Relaxed structures from a DFT study of Rh on Zr's site in ZrO2 (P21/c)

They can include metastable forms and reference structures, such as a clean host or a free molecule. Learned potentials proposed many of the starting structures, and made any amorphous part.

A periodic cell (O96RhZr47, charge -4, net moment 1 μB), relaxed in HSE06:
144
Lattice="-4.2917 -10.4497 -5.2508 4.2917 -10.4497 5.2508 -11.1685 5.2249 5.2802" pbc="T T T"
Zr -3.396 -10.219 -3.721
O -4.976 -9.123 -2.688
O -4.492 -6.593 -2.505
O -4.505 -11.784 -2.431
O -2.612 -14.776 -1.823
O -7.782 -9.55 -1.793
O -2.623 -9.559 -1.835
O -2.636 -4.425 -1.819
Zr -6.072 -10.671 -1.471
Zr -6.019 -5.421 -1.525
Zr -3.801 -13.291 -1.073
Zr -8.961 -8.054 -1.077
Zr -3.811 -8.066 -1.076
O -2.081 -17.447 -0.831
O -7.272 -12.171 -0.767
O -2.088 -12.15 -0.781
O -12.405 -6.953 -0.788
O -2.1 -6.984 -0.804
O -7.242 -6.922 -0.775
O -0.251 -14.419 -0.153
O -0.282 -9.161 -0.188
O -5.367 -14.416 -0.124
O -10.526 -9.192 -0.124
O -5.401 -9.176 -0.077
O -10.5 -3.968 -0.123
O -0.246 -3.987 -0.108
O -5.349 -3.941 -0.15
O -0.166 -19.566 0.018
O -10.077 -6.496 0.14
O -4.914 -6.483 0.123
O -4.95 -11.727 0.159
O -3.002 -3.42 0.681
O -3.044 -13.951 0.803
O -8.217 -8.706 0.84
O -3.076 -8.73 0.816
O -13.282 -3.584 0.8
O -8.19 -3.493 0.822
Zr -1.316 -18.115 1.088
Zr -6.525 -12.878 1.11
Zr -1.32 -12.809 1.098
Zr -1.3 -7.678 1.111
Zr -11.672 -7.613 1.101
Zr -6.498 -7.577 1.143
Zr -11.642 -2.414 1.111
Zr -6.442 -2.391 1.073
Zr -1.318 -2.376 1.182
Zr -4.227 -15.468 1.529
Zr 0.915 -15.477 1.494
Zr -9.412 -10.256 1.528
Zr -9.391 -5.001 1.538
Zr -4.224 -4.959 1.482
Zr 0.921 -4.999 1.51
Zr -4.244 0.22 1.529
Zr 1.332 -10.493 1.638
Zr -4.277 -10.227 1.56
O -2.504 -16.541 1.818
O -7.684 -11.358 1.827
O -2.597 -11.357 1.822
O -7.678 -6.067 1.842
O -2.502 -6.096 1.795
O -7.676 -0.889 1.831
O -12.838 -6.133 1.87
O -2.559 -0.911 1.91
O -5.784 -14.338 2.509
O -0.603 -14.314 2.459
O -10.968 -9.096 2.498
O -5.855 -9.099 2.539
O -0.755 -9.077 2.539
O -10.958 -3.902 2.502
O -5.775 -3.868 2.483
O -0.623 -3.888 2.529
O -5.806 1.349 2.51
O 2.123 -12.311 2.644
O -0.323 -11.771 2.72
O -5.347 -6.551 2.731
O -0.181 -6.571 2.746
O -5.357 -1.337 2.748
O -5.324 -17.023 2.764
O -10.52 -11.758 2.777
O -5.382 -11.799 2.786
O -10.501 -6.569 2.763
O -10.505 -1.376 2.783
O -3.423 -4.284 3.349
O -8.614 -14.806 3.432
O -3.458 -14.775 3.43
O -8.702 -9.689 3.428
O -3.525 -9.569 3.434
O -8.649 0.898 3.436
O 1.534 -9.715 3.492
O -8.687 -4.374 3.493
Zr -6.931 -15.909 3.72
Zr -1.766 -10.631 3.703
Zr -1.758 -5.472 3.708
Zr -6.949 -0.231 3.726
Zr -12.075 -10.688 3.753
Zr -6.95 -10.693 3.764
Zr -12.046 -5.435 3.76
Zr -12.065 -0.249 3.76
Zr -7.018 -5.516 3.866
Zr 0.699 -13.169 3.993
Zr -9.827 -8.107 4.12
Zr 0.483 -8.127 4.112
Zr -9.922 2.442 4.138
Zr -9.875 -13.357 4.165
Zr -4.659 -13.279 4.167
Zr -4.725 -8.041 4.166
O -7.986 -7.264 4.221
Zr -4.685 -2.867 4.154
Zr -9.855 -2.85 4.219
Rh 2.906 -11.251 4.314
O -2.956 -6.954 4.432
O -8.116 -12.212 4.467
O -2.96 -12.162 4.465
O -8.118 -1.743 4.46
O -1.097 -9.179 5.148
O -6.225 -3.948 5.11
O -6.245 -9.212 5.184
O -5.721 -6.532 5.317
O -10.938 -11.714 5.394
O -5.787 -11.734 5.403
O -0.591 -11.697 5.353
O -10.871 -6.537 5.407
O -0.632 -6.494 5.375
O -10.941 -1.27 5.4
O -5.791 -1.281 5.38
O -10.857 3.834 5.526
O -9.056 -8.825 5.982
O -3.893 -3.561 6.017
O -3.903 -8.736 6.05
O 1.222 -8.714 6.076
O -8.071 -5.683 6.077
O -9.055 1.7 6.06
O -9.171 -3.384 6.183
Zr -2.202 -7.61 6.349
Zr -7.428 -7.588 6.406
Zr -7.361 -2.41 6.389
Zr -5.116 -10.213 6.807
Zr -5.207 -5.061 6.821
O -8.549 -11.39 7.1
O -3.344 -6.099 7.071
O -8.525 -0.853 7.091
O -6.55 -3.76 7.717
O -6.72 -9.172 7.807
O -6.023 -6.703 7.852

A periodic cell (O96RhZr47, charge -5), relaxed in HSE06:
144
Lattice="-4.2917 -10.4497 -5.2508 4.2917 -10.4497 5.2508 -11.1685 5.2249 5.2802" pbc="T T T"
Zr -3.41 -10.213 -3.741
O -4.989 -9.116 -2.686
O -4.493 -6.584 -2.511
O -4.516 -11.769 -2.449
O -2.613 -14.731 -1.845
O -7.788 -9.543 -1.788
O -2.633 -9.544 -1.847
O -2.644 -4.375 -1.831
Zr -6.066 -10.666 -1.474
Zr -6.05 -5.451 -1.535
Zr -3.81 -13.267 -1.095
Zr -8.976 -8.055 -1.078
Zr -3.817 -8.061 -1.081
O -2.102 -17.352 -0.777
O -2.094 -12.125 -0.774
O -12.42 -6.931 -0.79
O -7.257 -6.945 -0.772
O -2.13 -6.939 -0.798
O -7.267 -12.157 -0.748
O -0.332 -9.088 -0.245
O -5.365 -14.384 -0.13
O -0.239 -14.377 -0.146
O -10.532 -9.184 -0.117
O -5.4 -9.171 -0.07
O -10.509 -3.971 -0.135
O -5.386 -3.957 -0.131
O -0.262 -3.995 -0.103
O -0.136 -19.493 0.035
O -10.087 -6.5 0.135
O -4.933 -6.496 0.12
O -4.928 -11.711 0.158
O -3.031 -13.943 0.794
O -3.066 -8.743 0.804
O -13.258 -3.588 0.789
O -3.03 -3.582 0.796
O -8.219 -3.481 0.814
O -8.232 -8.702 0.864
Zr -1.303 -18.099 1.078
Zr -6.506 -12.854 1.111
Zr -1.279 -12.794 1.087
Zr -1.289 -7.68 1.111
Zr -11.689 -7.6 1.097
Zr -11.646 -2.408 1.105
Zr -6.49 -2.391 1.112
Zr -1.357 -2.332 1.076
Zr -6.51 -7.592 1.15
Zr -4.221 -15.444 1.521
Zr 0.914 -15.423 1.502
Zr -9.4 -5.003 1.523
Zr -4.249 -5.022 1.539
Zr 0.893 -4.98 1.511
Zr -4.233 0.221 1.532
Zr -9.424 -10.248 1.555
Zr -4.25 -10.225 1.56
O -2.533 -16.558 1.845
O -2.538 -11.358 1.841
O -7.683 -11.335 1.836
O -2.526 -6.153 1.845
O -7.66 -6.035 1.801
O -7.686 -0.902 1.847
O -12.835 -6.125 1.876
O -2.58 -0.929 1.969
O -5.783 -14.33 2.497
O -0.669 -14.34 2.464
O -10.964 -9.065 2.505
O -5.83 -9.116 2.532
O -10.958 -3.9 2.483
O -5.794 -3.874 2.502
O -0.659 -3.864 2.513
O -5.803 1.345 2.505
O -0.786 -9.071 2.554
O -0.17 -11.799 2.737
O -5.352 -6.58 2.728
O -0.17 -6.55 2.741
O -5.336 -17.027 2.767
O -5.374 -11.798 2.772
O -10.534 -11.729 2.79
O -10.492 -6.547 2.758
O -10.522 -1.381 2.773
O -5.365 -1.337 2.777
O -8.61 -14.784 3.415
O -3.475 -14.787 3.438
O -3.501 -9.59 3.439
O 1.659 -9.464 3.368
O -3.464 -4.335 3.424
O -8.633 0.908 3.422
O -8.728 -9.711 3.488
O -8.68 -4.354 3.455
Zr -6.942 -15.905 3.714
Zr -1.73 -10.641 3.7
Zr -1.753 -5.46 3.712
Zr -12.076 -0.233 3.749
Zr -6.951 -0.215 3.74
Zr -12.076 -10.654 3.764
Zr -6.948 -10.69 3.76
Zr -12.05 -5.414 3.762
Zr -7.025 -5.507 3.851
Zr 0.502 -8.106 4.106
Zr -9.803 -8.048 4.125
O -7.933 -7.311 4.104
Zr -9.948 2.443 4.14
Zr -9.874 -13.339 4.162
Zr -4.664 -13.275 4.159
Zr 0.516 -13.28 4.164
Zr -4.696 -8.049 4.157
Zr -4.682 -2.852 4.154
Zr -9.861 -2.85 4.201
O -2.969 -12.175 4.449
O -2.934 -6.976 4.434
O -8.107 -12.213 4.459
O -8.123 -1.714 4.458
O 1.84 -11.959 4.761
O -1.069 -9.182 5.147
O -6.214 -3.932 5.104
O -6.217 -9.224 5.165
O -5.672 -6.515 5.289
O -10.929 -11.662 5.397
O -5.787 -11.738 5.391
O -0.704 -11.702 5.404
O -10.874 -6.483 5.388
O -0.646 -6.457 5.385
O -10.944 -1.258 5.396
O -5.794 -1.266 5.402
O -10.848 3.86 5.546
O -8.058 -5.724 5.911
O -3.892 -8.735 6.049
O -3.881 -3.52 6.031
O -9.059 1.696 6.038
O -9.101 -8.658 6.071
O 1.243 -8.73 6.067
O -9.138 -3.409 6.102
Zr -2.194 -7.602 6.347
Zr -7.325 -7.585 6.362
Zr -7.379 -2.381 6.384
Zr -5.106 -10.22 6.803
Zr -5.174 -4.997 6.777
Zr -9.685 -5.272 6.986
O -8.552 -11.347 7.076
O -3.342 -6.086 7.056
O -8.547 -0.851 7.11
O -6.527 -3.718 7.687
O -6.668 -9.213 7.776
O -6 -6.628 7.809
Rh -7.84 -6.504 8.781
